Relaxed structures: I4/mmm In(110) on Pbam Y4C5(110)

9 cells of In(110) on 2 of Y4C5(110), with [1-13] along [001]; the film is strained by +3.5% and −2.9% in the plane and +0.0% along its normal. The learned potential PET-MAD placed the film on the substrate, for up to three pairs of terminations. DFT then relaxed up to 6 Å on each side of the interface, with the rest of the substrate held and the rest of the film rigid, and the same atoms of each slab alone.

The interface (C40In45Y32), relaxed in r2SCAN+rVV10:
117
Lattice="-7.3226 0 0 -3.6613 -13.626 0 0 0 34.56" pbc="T T F"
C -5.489 -5.648 6.53
C -1.827 -5.648 6.53
C -9.147 -6.912 6.586
C -5.486 -6.912 6.586
Y -7.319 -12.277 7.1
Y -3.658 -12.277 7.1
Y -5.494 -3.23 7.182
Y -1.833 -3.23 7.182
Y -9.156 -9.196 7.585
Y -5.494 -9.196 7.585
C -5.491 -0.838 7.56
C -1.83 -0.838 7.56
C -9.15 -13.311 8.24
C -5.488 -13.311 8.24
Y -7.321 -6.048 8.229
Y -3.659 -6.048 8.229
C -7.325 -10.476 8.674
C -3.664 -10.476 8.674
C -7.322 -3.646 8.723
C -3.661 -3.646 8.723
C -9.153 -7.573 9.308
C -5.492 -7.573 9.308
Y -7.321 -1.226 9.317
Y -3.66 -1.226 9.317
Y -9.153 -11.65 9.94
Y -5.492 -11.65 9.94
C -5.492 -6.55 10.159
C -1.831 -6.55 10.159
Y -5.492 -3.981 10.444
Y -1.831 -3.981 10.444
Y -7.324 -8.736 10.525
Y -3.662 -8.736 10.525
C -5.489 -1.637 10.95
C -1.828 -1.637 10.95
C -5.489 -0.349 11.291
C -1.828 -0.349 11.291
C -5.498 -10.086 11.931
C -9.154 -10.101 11.964
C -9.159 -8.844 12.378
C -5.499 -8.838 12.375
Y -7.318 -1.725 12.814
Y -3.663 -1.735 12.812
Y -5.508 -6.487 12.917
Y -1.831 -6.493 12.917
C -5.506 -3.992 13.185
C -1.82 -3.994 13.182
Y -9.148 -12.444 13.361
Y -5.492 -12.436 13.37
C -1.82 -2.912 13.948
Y -7.324 -9.198 14
Y -3.681 -9.189 13.999
C -5.5 -2.912 13.958
C -3.654 -13.594 14.545
C -3.663 -0.005 14.534
C -7.33 -6.82 14.606
C -3.674 -6.81 14.588
C -9.118 -10.762 15.052
C -5.523 -10.771 15.051
Y -7.32 -4.456 15.122
Y -3.669 -4.442 15.057
C -9.162 -9.642 15.737
Y -5.5 -1.285 15.711
Y -1.813 -1.279 15.709
C -5.52 -9.665 15.785
Y -3.657 -11.778 16.236
Y -7.331 -11.921 16.265
Y -9.162 -7.23 16.256
Y -5.495 -7.23 16.267
C -1.818 -3.503 16.745
C -1.884 -4.8 16.82
C -5.493 -3.505 16.792
C -5.436 -4.799 16.863
In -7.355 -2.446 18.294
In -5.859 -9.997 18.36
In -3.624 -1.745 18.432
In -3.602 -5.299 18.501
In -5.248 -13.036 18.605
In -9.43 -13.144 18.653
In -8.789 -10.052 18.662
In -3.722 -8.209 19.003
In -7.402 -6.662 19.016
In -3.896 -10.955 20.81
In -7.728 -4.044 20.82
In -3.417 -3.469 20.852
In -5.295 -6.015 21.146
In -5.837 -1.455 21.06
In -8.198 -11.949 21.182
In -6.596 -9.095 21.219
In -2.101 -7.446 21.323
In -1.831 -0.276 21.321
In -10.522 -12.868 23.484
In -6.047 -11.354 23.484
In -8.895 -9.84 23.484
In -4.42 -8.326 23.484
In -7.267 -6.812 23.484
In -2.792 -5.298 23.484
In -5.64 -3.784 23.484
In -1.165 -2.27 23.484
In -4.013 -0.756 23.484
In -8.283 -12.116 25.818
In -3.808 -10.602 25.818
In -6.656 -9.088 25.818
In -2.181 -7.574 25.818
In -5.029 -6.06 25.818
In -7.877 -4.546 25.818
In -3.402 -3.032 25.818
In -6.249 -1.518 25.818
In -1.774 -0.004 25.818
In -10.521 -12.869 28.153
In -6.046 -11.355 28.153
In -8.893 -9.841 28.153
In -4.418 -8.327 28.153
In -7.266 -6.813 28.153
In -2.791 -5.299 28.153
In -5.639 -3.785 28.153
In -1.164 -2.271 28.153
In -4.012 -0.757 28.153

The strained slab of I4/mmm In(110) alone (In45), relaxed in r2SCAN+rVV10:
45
Lattice="-7.3226 0 0 -3.6613 -13.626 0 0 0 22.4" pbc="T T F"
In -10.619 -12.827 6.507
In -6.15 -11.316 6.503
In -8.999 -9.802 6.504
In -4.526 -8.294 6.502
In -7.37 -6.765 6.5
In -2.899 -5.249 6.506
In -5.753 -3.758 6.505
In -1.274 -2.236 6.504
In -4.106 -0.705 6.511
In -5.513 -13.588 8.891
In -8.371 -12.078 8.894
In -3.896 -10.561 8.89
In -6.748 -9.051 8.883
In -2.265 -7.532 8.881
In -5.114 -6.032 8.888
In -7.964 -4.511 8.896
In -3.49 -2.991 8.887
In -6.336 -1.488 8.879
In -10.563 -12.851 11.2
In -6.088 -11.337 11.2
In -8.935 -9.823 11.2
In -4.46 -8.309 11.2
In -7.308 -6.795 11.2
In -2.833 -5.281 11.2
In -5.681 -3.767 11.2
In -1.206 -2.253 11.2
In -4.054 -0.739 11.2
In -5.476 -13.613 13.535
In -8.324 -12.099 13.535
In -3.849 -10.585 13.535
In -6.697 -9.071 13.535
In -2.222 -7.557 13.535
In -5.07 -6.043 13.535
In -7.917 -4.529 13.535
In -3.442 -3.015 13.535
In -6.29 -1.501 13.535
In -10.561 -12.852 15.87
In -6.086 -11.338 15.87
In -8.934 -9.824 15.87
In -4.459 -8.31 15.87
In -7.307 -6.796 15.87
In -2.832 -5.282 15.87
In -5.68 -3.768 15.87
In -1.205 -2.254 15.87
In -4.052 -0.74 15.87
